Relaxed structures from a DFT study of SiH2(NEt2)2 adsorbed on α-cristobalite SiO2(101) with 2.4 OSiMe3 and 2.4 OH per nm²

They can include metastable forms and reference structures, such as a clean host or a free molecule. Learned potentials proposed many of the starting structures, and made any amorphous part.

A slab (C20H70N2O64Si37), relaxed in r2SCAN+rVV10 with the first 40 atoms held:
193
Lattice="12.8567 0 0 -2.0524 12.6918 0 0 0 36" pbc="T T F"
H 7.08 2.814 5
H 3.353 5.987 5
H -0.375 9.16 5
H 8.755 12.333 5
H 1.73 0.184 5.474
H 10.859 3.357 5.474
H 7.132 6.53 5.474
H 3.405 9.703 5.474
O 5.86 1.102 6.332
O 2.133 4.275 6.332
O 11.262 7.448 6.332
O 7.535 10.621 6.332
Si 6.589 2.542 6.355
Si 2.862 5.715 6.355
Si -0.866 8.888 6.355
Si 8.264 12.061 6.355
Si 2.254 0.294 6.843
O 9.267 0.518 6.773
Si 11.383 3.467 6.843
O 5.539 3.691 6.773
Si 7.656 6.64 6.843
O 1.812 6.864 6.773
Si 3.929 9.813 6.843
O 10.941 10.037 6.773
O 0 2.816 6.898
O 9.129 5.989 6.898
O 5.402 9.162 6.898
O 1.675 12.335 6.898
Si 5.232 0.017 7.345
O 2.383 1.84 7.29
Si 1.505 3.19 7.345
O 11.512 5.013 7.29
Si 10.634 6.363 7.345
O 7.785 8.186 7.29
Si 6.907 9.536 7.345
O 4.058 11.358 7.29
O 7.806 2.577 7.414
O 4.078 5.75 7.414
O 0.351 8.923 7.414
O 9.48 12.096 7.414
Si 9.103 1.722 7.832
Si 5.377 4.892 7.846
Si 1.648 8.068 7.841
O 10.411 2.67 7.866
O 6.681 5.845 7.866
O 2.957 9.015 7.865
Si 10.778 11.234 7.855
O -0.774 12.189 7.865
O 5.273 0.638 8.834
O 1.548 3.803 8.847
O 10.665 7.002 8.831
O 6.931 10.149 8.848
O 8.872 1.118 9.304
O 5.189 4.294 9.334
O 1.426 7.485 9.327
O 10.589 10.635 9.344
O 9.621 5.057 10.21
O 2.149 11.386 10.234
Si 4.853 0.172 10.32
O 0.511 1.867 10.26
Si 1.143 3.352 10.345
Si 10.258 6.541 10.325
O 5.889 8.212 10.258
Si 6.518 9.699 10.345
O 11.107 0.571 10.607
Si 9.609 1.149 10.734
O 7.384 3.772 10.746
O 3.633 6.935 10.662
Si 5.868 4.318 10.8
Si 2.133 7.514 10.776
O -0.101 10.103 10.784
Si -1.615 10.662 10.827
O 3.74 1.181 10.909
O 9.153 7.54 10.948
O 0.034 4.357 10.955
O 5.41 10.701 10.967
O 6.14 0.231 11.287
Si 12.555 0.882 11.256
O 9.699 2.658 11.316
O 2.421 3.397 11.331
Si 8.893 4.056 11.255
O 11.555 6.578 11.28
Si 5.101 7.223 11.27
O 7.791 9.745 11.33
Si 1.4 10.416 11.301
O 5.902 5.825 11.398
O 2.202 9.014 11.386
O -1.557 12.177 11.402
O 8.755 0.22 11.726
O 5.009 3.361 11.77
O 1.29 6.569 11.765
O 10.362 9.734 11.811
Si 5.334 12.061 11.848
Si 3.652 2.487 11.857
Si -0.071 5.702 11.852
Si 9.01 8.849 11.898
O 12.441 1.512 12.746
H 12.068 2.394 12.843
O 8.964 4.658 12.758
O 5.041 7.84 12.77
O 1.442 11.064 12.788
H 4.623 8.698 12.893
H 1.141 11.971 12.909
H 8.443 5.441 12.958
O 3.424 1.985 13.37
O -0.299 5.31 13.391
O 8.725 8.388 13.407
O 5.14 11.732 13.406
H 7.668 2.154 13.527
H -0.115 8.371 13.615
H 11.03 8.002 13.849
H 5.98 1.817 13.914
H 10.797 11.876 13.916
H 3.65 5.029 13.955
H 6.687 6.083 13.954
H 9.881 0.442 14.305
C 6.999 1.757 14.296
C -0.846 7.955 14.318
H 6.358 9.893 14.269
H 0.889 3.55 14.403
H 5.116 4.216 14.505
Si 7.487 0.011 14.737
C 4.062 4.386 14.737
Si 3.188 2.744 14.84
Si -0.339 6.23 14.787
C 7.304 6.302 14.829
H 2.082 6.685 14.799
Si 7.942 8.053 14.833
H 10.432 10.41 14.827
H 8.079 5.54 14.935
H 0.014 10.923 14.872
C 10.787 11.437 14.914
H 0.895 1.881 14.958
C 9.308 0.023 15.136
C 1.355 2.86 15.107
C 6.513 9.212 15.105
H 7.082 2.422 15.16
H -0.858 8.618 15.186
H 5.587 8.651 15.248
H 7.656 11.724 15.349
H 10.349 5.232 15.406
C 1.353 6.363 15.548
C -0.671 11.492 15.505
H 10.071 12.009 15.506
H -0.326 12.536 15.471
H 4.011 4.939 15.678
H 6.643 6.197 15.695
H 3.365 11.897 15.786
C 11.33 5.303 15.881
H 9.493 0.653 16.012
H 11.699 4.283 16.017
H 1.71 5.436 15.994
H 6.681 9.813 16
H 1.124 3.194 16.122
H 1.516 9.729 16.118
C 4.406 11.98 16.104
H 3.572 0.702 16.222
C 3.935 1.732 16.208
H 5.022 1.706 16.159
H 9.983 7.564 16.174
H 1.336 7.13 16.327
C 9.128 8.232 16.257
H 9.503 9.25 16.374
H 4.748 10.976 16.358
H 11.207 5.75 16.869
N -0.568 10.95 16.86
H 4.432 12.586 17.012
H 0.416 0.875 17.098
H 3.657 2.184 17.165
H 8.592 7.971 17.175
H -0.895 8.123 17.342
Si 0.886 10.2 17.386
H 10.351 11.273 17.613
C -1.466 11.531 17.854
C 0.708 0.351 18.009
H 1.868 11.079 18.092
H 1.736 0.633 18.247
H -0.009 6.974 18.331
C -0.471 7.972 18.338
H 3.204 8.175 18.41
N 0.543 8.996 18.562
H 0.06 0.702 18.816
H -1.248 11.049 18.811
H 2.201 6.793 18.857
H 10.554 7.178 19.17
C 2.606 7.742 19.215
H 10.698 8.936 19.29
C 11.251 7.998 19.356
C 1.493 8.702 19.628
H 1.937 9.643 19.965
H 3.269 7.526 20.056
H -1.232 7.891 20.376
H 0.951 8.292 20.488

A slab (C20H70N2O64Si37), relaxed in r2SCAN+rVV10 with the first 40 atoms held:
193
Lattice="12.8567 0 0 -2.0524 12.6918 0 0 0 36" pbc="T T F"
H 7.08 2.814 5
H 3.353 5.987 5
H -0.375 9.16 5
H 8.755 12.333 5
H 1.73 0.184 5.474
H 10.859 3.357 5.474
H 7.132 6.53 5.474
H 3.405 9.703 5.474
O 5.86 1.102 6.332
O 2.133 4.275 6.332
O 11.262 7.448 6.332
O 7.535 10.621 6.332
Si 6.589 2.542 6.355
Si 2.862 5.715 6.355
Si -0.866 8.888 6.355
Si 8.264 12.061 6.355
Si 2.254 0.294 6.843
O 9.267 0.518 6.773
Si 11.383 3.467 6.843
O 5.539 3.691 6.773
Si 7.656 6.64 6.843
O 1.812 6.864 6.773
Si 3.929 9.813 6.843
O 10.941 10.037 6.773
O 0 2.816 6.898
O 9.129 5.989 6.898
O 5.402 9.162 6.898
O 1.675 12.335 6.898
Si 5.232 0.017 7.345
O 2.383 1.84 7.29
Si 1.505 3.19 7.345
O 11.512 5.013 7.29
Si 10.634 6.363 7.345
O 7.785 8.186 7.29
Si 6.907 9.536 7.345
O 4.058 11.358 7.29
O 7.806 2.577 7.414
O 4.078 5.75 7.414
O 0.351 8.923 7.414
O 9.48 12.096 7.414
Si 9.105 1.722 7.836
Si 5.378 4.893 7.845
Si 1.648 8.068 7.839
O 10.41 2.672 7.866
O 6.682 5.846 7.866
O 2.957 9.016 7.866
Si 10.778 11.235 7.854
O -0.774 12.191 7.866
O 5.266 0.641 8.832
O 10.676 7.006 8.826
O 6.94 10.148 8.848
O 1.524 3.797 8.852
O 8.892 1.117 9.31
O 5.187 4.301 9.334
O 1.428 7.48 9.321
O 10.588 10.639 9.344
O 9.581 5.098 10.219
O 2.067 11.443 10.244
Si 4.801 0.216 10.316
O 0.445 1.922 10.322
Si 10.229 6.577 10.316
O 5.831 8.255 10.266
Si 6.483 9.732 10.341
Si 1.104 3.397 10.363
O 11.081 0.564 10.703
O 3.613 6.922 10.695
Si 9.589 1.171 10.762
O 7.369 3.775 10.761
Si 5.861 4.345 10.802
Si 2.126 7.539 10.773
O -0.128 10.085 10.819
Si -1.63 10.68 10.831
O 3.705 1.266 10.86
O 9.122 7.61 10.876
O 5.378 10.769 10.906
O 0.012 4.431 10.96
O 6.071 0.267 11.304
Si 12.543 0.893 11.316
O 9.697 2.691 11.31
O 2.383 3.455 11.35
Si 8.875 4.08 11.264
O 11.5 6.627 11.304
Si 5.085 7.24 11.281
O 2.228 9.054 11.339
Si 1.377 10.431 11.308
O 5.921 5.861 11.377
O 7.729 9.771 11.365
O -1.54 12.199 11.39
O 8.684 0.283 11.747
Si 3.625 2.543 11.849
O 4.979 3.424 11.782
O 1.244 6.65 11.778
O 10.31 9.791 11.82
Si 5.277 12.095 11.831
Si -0.108 5.769 11.865
Si 8.976 8.877 11.878
O 12.469 1.472 12.831
O 8.943 4.674 12.77
O 5.033 7.838 12.791
O 1.437 11.034 12.811
H 4.592 8.682 12.93
H 12.131 2.363 12.965
H 8.445 5.473 12.967
H 1.006 11.875 12.994
O 3.417 2.021 13.354
O -0.324 5.407 13.416
O 8.727 8.346 13.369
O 5.077 11.711 13.378
H 7.633 2.156 13.589
H -0.124 8.534 13.566
H 11.051 8.128 13.921
H 5.97 1.761 14.034
H -1.423 11.382 14.022
H 3.916 5.027 14.121
H 6.687 6.088 14.074
H 6.299 9.785 14.179
C -0.791 8.096 14.314
C 7.008 1.707 14.366
H 1.029 3.721 14.358
H 7.789 11.784 14.363
H 9.83 0.842 14.529
H 2.185 6.902 14.508
H 1.599 0.041 14.625
H 5.303 4.067 14.635
Si 5.484 12.644 14.707
Si -0.216 6.387 14.768
Si 7.987 8.074 14.829
Si 3.244 2.738 14.852
C 4.261 4.299 14.86
C 7.353 6.326 14.908
C -1.005 11.837 14.922
C 7.341 12.61 14.92
H 8.138 5.57 14.976
H 0.884 2.109 15.066
C 1.439 3.047 15.112
C 6.585 9.264 15.092
H -0.755 8.748 15.191
H 7.115 2.329 15.261
C 1.549 6.567 15.333
H 12.125 0.234 15.388
H -0.302 11.122 15.353
H 5.701 8.738 15.461
H 10.57 5.416 15.714
H 1.976 5.653 15.74
H 4.23 4.787 15.838
H 6.747 6.233 15.814
H 6.867 10.015 15.831
H 3.553 0.528 15.911
H 3.482 11.813 15.853
C 10.722 12.194 15.877
H 10.095 11.305 16.035
H 7.651 12.515 15.963
C 3.855 1.551 16.147
H 1.259 3.483 16.097
C 11.6 5.542 16.057
H 1.594 7.335 16.111
H 9.659 9.343 16.117
C 4.532 11.918 16.133
H 10.039 7.622 16.186
C 9.225 8.344 16.189
H 4.939 1.567 16.253
H 12.001 4.545 16.255
H 4.902 10.932 16.41
H 12.036 2.407 16.888
H 9.686 2.186 16.986
H 11.585 6.089 17.003
H 4.576 12.559 17.017
H 3.412 1.802 17.114
N 0.351 0.067 17.154
H 8.716 8.276 17.155
H -1.293 9.968 17.345
H 0.231 11.955 17.352
H 8.618 1.082 17.829
Si 12.255 1.307 17.858
H 8.407 10.875 17.872
C -0.716 11.993 17.904
C 9.5 1.723 17.959
C -1.144 10.569 18.244
H 6.779 11.499 18.16
N 10.647 0.895 18.304
C 7.736 11.275 18.635
H 8.302 3.375 18.699
H -0.377 10.076 18.846
H 10.776 10.56 18.806
H -0.505 12.542 18.826
H 0.211 1.742 19.03
C 9.195 2.812 18.983
H 10.032 3.51 19.052
C 8.342 12.524 19.267
H 7.563 10.499 19.385
H 9.289 12.258 19.751
H 9.025 2.391 19.975
H 9.742 0.197 20.071

A slab (C20H70N2O64Si37), relaxed in r2SCAN+rVV10 with the first 40 atoms held:
193
Lattice="12.8567 0 0 -2.0524 12.6918 0 0 0 36" pbc="T T F"
H 7.08 2.814 5
H 3.353 5.987 5
H -0.375 9.16 5
H 8.755 12.333 5
H 1.73 0.184 5.474
H 10.859 3.357 5.474
H 7.132 6.53 5.474
H 3.405 9.703 5.474
O 5.86 1.102 6.332
O 2.133 4.275 6.332
O 11.262 7.448 6.332
O 7.535 10.621 6.332
Si 6.589 2.542 6.355
Si 2.862 5.715 6.355
Si -0.866 8.888 6.355
Si 8.264 12.061 6.355
Si 2.254 0.294 6.843
O 9.267 0.518 6.773
Si 11.383 3.467 6.843
O 5.539 3.691 6.773
Si 7.656 6.64 6.843
O 1.812 6.864 6.773
Si 3.929 9.813 6.843
O 10.941 10.037 6.773
O 0 2.816 6.898
O 9.129 5.989 6.898
O 5.402 9.162 6.898
O 1.675 12.335 6.898
Si 5.232 0.017 7.345
O 2.383 1.84 7.29
Si 1.505 3.19 7.345
O 11.512 5.013 7.29
Si 10.634 6.363 7.345
O 7.785 8.186 7.29
Si 6.907 9.536 7.345
O 4.058 11.358 7.29
O 7.806 2.577 7.414
O 4.078 5.75 7.414
O 0.351 8.923 7.414
O 9.48 12.096 7.414
Si 9.106 1.716 7.848
Si 5.377 4.896 7.836
Si 1.647 8.068 7.835
Si 10.774 11.235 7.845
O 10.408 2.673 7.865
O 6.682 5.846 7.864
O 2.956 9.015 7.865
O -0.773 12.184 7.866
O 5.282 0.641 8.84
O 10.665 7.004 8.825
O 6.948 10.154 8.846
O 1.523 3.801 8.858
O 8.938 1.1 9.332
O 5.173 4.3 9.316
O 1.432 7.468 9.313
O 10.537 10.622 9.319
O 6 8.152 10.224
O 2.173 11.349 10.154
Si 4.882 0.126 10.318
O 0.554 1.861 10.276
O 9.784 4.992 10.255
Si 10.346 6.507 10.324
Si 6.588 9.652 10.338
Si 1.189 3.345 10.383
O 7.455 3.831 10.58
O 3.7 6.958 10.559
O -0.092 10.04 10.601
Si 5.925 4.305 10.741
Si 2.196 7.506 10.731
O 11.144 0.577 10.754
Si 9.624 1.114 10.797
Si -1.592 10.624 10.76
O 3.78 1.099 10.985
O 9.211 7.452 10.982
O 5.467 10.604 11.012
O 0.136 4.35 11.098
Si 8.916 4.043 11.242
O 11.682 6.615 11.21
Si 5.152 7.2 11.221
Si 1.38 10.376 11.181
O 6.175 0.133 11.282
Si 12.646 0.872 11.308
O 2.536 3.368 11.286
O 2.231 9.011 11.335
O 7.875 9.694 11.306
O -1.492 12.13 11.348
O 9.628 2.61 11.407
O 5.909 5.787 11.401
O 5.149 3.27 11.692
O 8.767 0.141 11.763
Si 3.754 2.467 11.848
O 1.414 6.552 11.754
O 10.432 9.68 11.773
Si 0.012 5.755 11.891
Si 9.085 8.793 11.885
Si 5.354 11.967 11.881
O -0.149 1.608 12.726
O 8.838 4.672 12.734
O 5.041 7.845 12.707
O 1.293 11.043 12.654
H 0.776 11.851 12.738
H 8.501 5.568 12.821
H 4.719 8.749 12.78
H 9.118 12.047 12.991
H -0.017 8.733 13.259
O 3.615 2.11 13.413
O 8.804 8.34 13.396
O 5.089 11.583 13.425
O -0.277 5.65 13.472
H 12.284 1.319 13.581
H 6.283 1.895 13.651
H 4.431 5.191 13.811
H 1.685 4.485 13.908
H 11.224 8.421 13.88
H 8.368 10.84 14.008
C 9.068 11.676 14.013
H 7.963 1.688 14.125
H 2.446 7.083 14.147
C -0.577 8.413 14.141
H 10.36 2.598 14.22
H 1.068 2.908 14.314
H 10.053 11.295 14.293
C 6.931 1.521 14.446
H 5.697 4.152 14.466
H 2.075 12.583 14.529
H 9.689 0.466 14.584
C 4.679 4.51 14.629
C 1.73 3.701 14.662
H 7.296 5.83 14.666
Si 0.038 6.749 14.692
H 6.431 9.778 14.651
Si 3.468 3.097 14.751
H 2.6 10.932 14.848
Si 4.556 12.405 14.78
Si 8.262 8.094 14.943
H 5.8 8.157 14.927
H -0.409 9.172 14.911
C 10.624 0.052 14.968
H 9.02 5.706 15.032
N 11.572 1.166 15.142
C 10.935 2.498 15.148
H 11.722 3.254 15.09
C 1.857 6.981 15.061
C 2.776 11.979 15.101
C 8.11 6.266 15.249
C 6.588 8.855 15.211
H 1.255 0.369 15.288
H 6.766 2.14 15.331
H 1.345 4.106 15.596
H 4.672 5.098 15.552
H 1.963 7.918 15.618
H 2.299 6.187 15.661
H 8.347 12.284 15.936
H 10.952 5.983 16.047
Si 0.126 0.856 16.122
H 10.463 8.39 16.078
H 9.559 9.905 16.071
H 9.502 3.704 16.22
C -0.834 6.111 16.212
C 9.467 8.821 16.163
H 6.522 11.709 16.216
H 2.559 12.112 16.164
C 3.775 2.164 16.334
C 10.038 2.761 16.347
H 7.862 6.108 16.304
H 6.474 9.087 16.273
C 5.448 11.836 16.317
H 3.149 1.275 16.415
H 4.814 1.862 16.467
H 9.291 1.971 16.465
H -0.43 5.146 16.523
H -0.597 11.154 16.618
H 0.457 2.171 16.734
H 5.028 10.891 16.667
H -0.707 6.806 17.047
H 5.269 12.581 17.1
H 3.513 2.833 17.16
H 9.101 8.608 17.172
H 10.621 2.824 17.269
N 10.672 12.307 17.28
C -1.149 11.312 17.549
H -1.618 10.352 17.79
H 11.105 0.674 18.023
H 8.346 10.967 17.961
H 0.323 12.645 18.424
C 9.734 12.581 18.368
C -0.17 11.698 18.654
H 0.6 10.931 18.762
C 8.91 11.377 18.8
H 12.307 0.307 19.243
H 9.537 10.581 19.207
H 8.203 11.671 19.579
H -0.669 11.803 19.619

A slab (C20H70N2O64Si37), relaxed in r2SCAN+rVV10 with the first 40 atoms held:
193
Lattice="12.8567 0 0 -2.0524 12.6918 0 0 0 36" pbc="T T F"
H 7.08 2.814 5
H 3.353 5.987 5
H -0.375 9.16 5
H 8.755 12.333 5
H 1.73 0.184 5.474
H 10.859 3.357 5.474
H 7.132 6.53 5.474
H 3.405 9.703 5.474
O 5.86 1.102 6.332
O 2.133 4.275 6.332
O 11.262 7.448 6.332
O 7.535 10.621 6.332
Si 6.589 2.542 6.355
Si 2.862 5.715 6.355
Si -0.866 8.888 6.355
Si 8.264 12.061 6.355
Si 2.254 0.294 6.843
O 9.267 0.518 6.773
Si 11.383 3.467 6.843
O 5.539 3.691 6.773
Si 7.656 6.64 6.843
O 1.812 6.864 6.773
Si 3.929 9.813 6.843
O 10.941 10.037 6.773
O 0 2.816 6.898
O 9.129 5.989 6.898
O 5.402 9.162 6.898
O 1.675 12.335 6.898
Si 5.232 0.017 7.345
O 2.383 1.84 7.29
Si 1.505 3.19 7.345
O 11.512 5.013 7.29
Si 10.634 6.363 7.345
O 7.785 8.186 7.29
Si 6.907 9.536 7.345
O 4.058 11.358 7.29
O 7.806 2.577 7.414
O 4.078 5.75 7.414
O 0.351 8.923 7.414
O 9.48 12.096 7.414
Si 9.104 1.721 7.841
Si 5.376 4.892 7.844
Si 1.648 8.071 7.833
O 10.41 2.671 7.866
O 6.682 5.842 7.866
O 2.958 9.014 7.865
Si 10.777 11.235 7.854
O -0.774 12.19 7.865
O 5.282 0.635 8.838
O 10.676 6.987 8.834
O 6.978 10.153 8.837
O 1.497 3.79 8.862
O 8.891 1.129 9.324
O 5.163 4.296 9.327
O 1.414 7.489 9.313
O 10.586 10.64 9.344
O 5.915 8.192 10.203
O 2.102 11.398 10.2
Si 4.835 0.169 10.318
O 0.474 1.889 10.338
O 9.647 5.043 10.252
Si 10.268 6.536 10.328
Si 6.527 9.684 10.312
Si 1.122 3.367 10.382
O 3.645 6.946 10.601
O 11.081 0.586 10.713
O 7.374 3.782 10.68
Si 2.151 7.531 10.743
Si 9.573 1.147 10.786
Si 5.86 4.323 10.784
O -0.116 10.087 10.793
Si -1.623 10.666 10.829
O 3.735 1.194 10.902
O 9.149 7.545 10.911
O 5.388 10.69 10.855
O 0.039 4.369 11.059
Si 5.107 7.229 11.225
O 6.1 0.182 11.319
Si 12.547 0.878 11.333
O 2.435 3.418 11.321
Si 8.853 4.062 11.27
O 11.557 6.599 11.292
O 7.764 9.733 11.343
Si 1.391 10.42 11.282
O 9.628 2.65 11.395
O 5.894 5.828 11.386
O 2.218 9.031 11.352
O -1.553 12.176 11.409
O 8.701 0.193 11.744
O 1.317 6.588 11.735
O 5.024 3.361 11.767
O 10.337 9.746 11.805
Si 5.304 11.987 11.82
Si 3.657 2.501 11.851
Si -0.058 5.757 11.892
Si 9.001 8.84 11.879
O 5.017 7.876 12.708
O 12.483 1.453 12.849
O 8.82 4.695 12.764
H 4.669 8.767 12.813
O 1.451 11.073 12.767
H 8.465 5.583 12.869
H 1.077 11.951 12.894
H 12.026 2.284 13.01
H 0.049 8.631 13.185
O 5.123 11.483 13.332
O 3.432 2.014 13.367
O 8.729 8.322 13.367
O -0.254 5.543 13.479
H 7.742 1.821 13.743
H 6.004 1.548 13.885
H 11.313 8.344 13.871
H 4.149 4.951 14.086
H 2.525 6.914 14.092
C -0.477 8.333 14.094
C 6.961 1.417 14.394
H 1.093 3.789 14.402
H 10.43 3.709 14.56
H 6.249 9.556 14.603
H 7.714 12.264 14.626
H 5.459 3.922 14.662
Si 0.112 6.669 14.672
H 10.06 2.001 14.841
H -0.277 9.104 14.843
Si 5.251 12.314 14.779
Si 3.311 2.737 14.866
C 4.429 4.231 14.858
H 7.551 5.806 14.987
H 9.312 5.89 15.046
C 1.942 6.749 14.999
H 5.836 7.888 14.977
Si 8.283 8.172 14.956
H 0.953 2.189 15.13
C 1.519 3.125 15.156
C 6.521 8.7 15.221
H 6.953 2.022 15.302
C 10.478 2.901 15.294
C 8.397 6.366 15.398
H 3.008 11.536 15.438
C 6.986 12.154 15.436
H 11.53 2.713 15.518
H 2.311 5.845 15.482
H 9.538 10.21 15.609
H 2.139 7.588 15.674
H 4.411 4.755 15.818
H 7.166 11.197 15.924
C 4.003 11.493 15.885
H 10.443 8.759 16.042
C 9.443 9.193 15.997
H 4.27 10.439 15.997
H 3.262 0.589 16.084
H 4.888 1.275 16.142
H 1.372 3.581 16.139
H 9.232 0.254 16.164
C 3.828 1.52 16.171
C -0.736 6.128 16.235
H 11.038 6.244 16.197
H 8.677 3.561 16.256
H 6.37 8.975 16.269
H -0.517 5.077 16.435
C 9.704 3.306 16.542
H 8.359 6.247 16.485
H 10.135 4.235 16.938
H 3.957 11.94 16.879
H 9.063 9.262 17.02
H -0.366 6.713 17.081
H 11.389 1.199 17.187
H 3.612 1.94 17.158
H 5.949 3.318 17.34
H 7.14 1.373 17.523
N 9.637 2.287 17.589
H 6.432 4.967 17.671
H 12.138 3.494 17.928
C 10.897 1.709 18.026
C 6.18 4.01 18.153
Si 8.141 2.046 18.394
H 4.1 4.539 18.404
C 11.86 2.717 18.642
H 9.282 5.436 18.699
H 10.669 0.931 18.759
N 7.326 3.475 18.873
H -0.078 2.222 18.966
C 4.937 4.192 19.015
H 7.744 6.266 18.977
C 8.497 5.622 19.436
H 4.656 3.246 19.484
H 11.407 3.206 19.508
H 8.484 1.19 19.561
H 5.091 4.93 19.804
C 7.892 4.31 19.924
H 8.934 6.174 20.271
H 8.67 3.726 20.428
H 7.134 4.52 20.689

A slab (C12H48O64Si36), relaxed in r2SCAN+rVV10 with the first 40 atoms held:
160
Lattice="12.8567 0 0 -2.0524 12.6918 0 0 0 29" pbc="T T F"
H 7.08 2.814 5
H 3.353 5.987 5
H -0.375 9.16 5
H 8.755 12.333 5
H 1.73 0.184 5.474
H 10.859 3.357 5.474
H 7.132 6.53 5.474
H 3.405 9.703 5.474
O 5.86 1.102 6.332
O 2.133 4.275 6.332
O 11.262 7.448 6.332
O 7.535 10.621 6.332
Si 6.589 2.542 6.355
Si 2.862 5.715 6.355
Si -0.866 8.888 6.355
Si 8.264 12.061 6.355
Si 2.254 0.294 6.843
O 9.267 0.518 6.773
Si 11.383 3.467 6.843
O 5.539 3.691 6.773
Si 7.656 6.64 6.843
O 1.812 6.864 6.773
Si 3.929 9.813 6.843
O 10.941 10.037 6.773
O 0 2.816 6.898
O 9.129 5.989 6.898
O 5.402 9.162 6.898
O 1.675 12.335 6.898
Si 5.232 0.017 7.345
O 2.383 1.84 7.29
Si 1.505 3.19 7.345
O 11.512 5.013 7.29
Si 10.634 6.363 7.345
O 7.785 8.186 7.29
Si 6.907 9.536 7.345
O 4.058 11.358 7.29
O 7.806 2.577 7.414
O 4.078 5.75 7.414
O 0.351 8.923 7.414
O 9.48 12.096 7.414
Si 9.104 1.722 7.834
Si 5.377 4.891 7.847
Si 1.649 8.069 7.839
O 10.411 2.671 7.866
O 6.681 5.845 7.866
O 2.957 9.016 7.865
Si 10.778 11.235 7.854
O -0.774 12.19 7.865
O 5.281 0.634 8.836
O 1.522 3.801 8.85
O 10.677 7.001 8.828
O 6.934 10.15 8.847
O 8.879 1.123 9.309
O 5.181 4.295 9.334
O 1.43 7.486 9.324
O 10.586 10.64 9.345
O 9.602 5.07 10.214
O 2.115 11.409 10.238
Si 4.836 0.187 10.321
O 0.484 1.888 10.299
Si 10.245 6.552 10.316
O 5.871 8.228 10.261
Si 6.505 9.712 10.342
Si 1.119 3.372 10.357
O 11.092 0.575 10.652
O 7.372 3.765 10.738
O 3.63 6.935 10.677
Si 9.597 1.163 10.75
Si 5.86 4.324 10.801
Si 2.134 7.527 10.774
O -0.113 10.096 10.791
Si -1.622 10.669 10.829
O 3.73 1.22 10.879
O 9.134 7.569 10.894
O 5.397 10.726 10.943
O 0.018 4.381 10.98
O 6.106 0.234 11.313
Si 12.547 0.883 11.292
O 9.687 2.674 11.328
O 2.41 3.431 11.326
Si 8.873 4.068 11.258
O 11.527 6.597 11.29
Si 5.101 7.227 11.276
O 7.768 9.757 11.343
Si 1.387 10.424 11.304
O 5.912 5.835 11.388
O 2.207 9.031 11.373
O -1.555 12.182 11.405
O 8.722 0.247 11.736
Si 3.635 2.512 11.847
O 4.994 3.386 11.783
O 1.273 6.598 11.762
O 10.342 9.749 11.809
Si 5.314 12.067 11.849
Si -0.089 5.735 11.863
Si 8.998 8.853 11.875
O 12.444 1.487 12.793
O 8.918 4.678 12.76
O 5.049 7.832 12.781
O 1.427 11.061 12.796
H 12.066 2.364 12.907
H 8.461 5.508 12.927
H 4.665 8.706 12.909
H 1.081 11.95 12.924
O 3.388 1.991 13.347
O -0.31 5.396 13.419
O 8.729 8.333 13.364
O 5.14 11.7 13.404
H 0.007 8.48 13.46
H 7.657 2.147 13.625
H 11.168 8.194 13.85
H 5.974 1.737 13.957
H 3.85 4.959 14.17
C -0.674 8.123 14.238
H 9.895 0.378 14.265
H 6.403 9.883 14.313
C 6.987 1.696 14.361
H 0.918 3.603 14.405
H 6.83 6.059 14.357
H 2.239 6.805 14.573
H 5.231 3.995 14.69
Si 5.459 12.642 14.749
Si -0.193 6.402 14.752
Si 3.175 2.663 14.859
C 4.186 4.228 14.909
Si 8.078 8.126 14.874
H 0.837 1.961 15.042
C 1.357 2.917 15.13
H 8.409 5.624 15.051
C 7.589 6.342 15.093
H -0.585 8.818 15.077
C 6.551 9.161 15.115
C 7.287 12.664 15.114
H 5.661 8.533 15.165
H 7.024 2.327 15.254
H 7.696 11.68 15.344
C 1.559 6.491 15.369
H 10.519 5.597 15.69
H 1.921 5.548 15.774
H 3.426 11.78 15.839
H 4.147 4.71 15.889
H 3.335 0.46 15.969
H 9.535 0.621 15.973
C 11.555 5.635 16.033
H 9.668 9.676 15.956
H 4.859 1.339 16.123
C 3.776 1.447 16.128
H 1.171 3.312 16.132
H 7.118 6.237 16.075
H 10.228 8.014 16.141
C 9.344 8.647 16.135
H 6.63 9.714 16.052
C 4.471 11.89 16.134
H 11.875 4.608 16.225
H 1.617 7.241 16.163
H 4.847 10.899 16.388
H 11.582 6.178 16.98
H 4.504 12.506 17.036
H 3.478 1.781 17.126
H 8.896 8.609 17.132

The free adsorbate (C8H22N2Si), relaxed in r2SCAN+rVV10:
33
C8H22N2Si
Si 0.598 1.196 0.231
H 1.414 1.524 1.434
H 0.586 2.342 -0.724
C 2.336 -2.263 0.628
C 2.544 -0.822 0.175
N 1.352 -0.212 -0.392
C 0.867 -0.769 -1.648
C 1.803 -0.542 -2.83
H 1.523 -2.323 1.355
H 2.09 -2.921 -0.207
H 3.245 -2.65 1.093
H 2.849 -0.217 1.032
H 3.379 -0.783 -0.537
H 0.669 -1.843 -1.538
H -0.105 -0.312 -1.859
H 2.76 -1.045 -2.689
H 1.997 0.524 -2.965
H 1.358 -0.931 -3.749
C -2.006 -1.341 0.786
C -1.456 -0.106 1.492
N -1.06 0.955 0.575
C -2.133 1.81 0.093
C -2.568 2.877 1.093
H -1.241 -1.779 0.145
H -2.867 -1.089 0.164
H -2.326 -2.094 1.51
H -2.196 0.276 2.207
H -0.585 -0.396 2.09
H -1.8 2.296 -0.828
H -2.996 1.19 -0.182
H -2.893 2.432 2.035
H -1.739 3.553 1.309
H -3.399 3.465 0.698
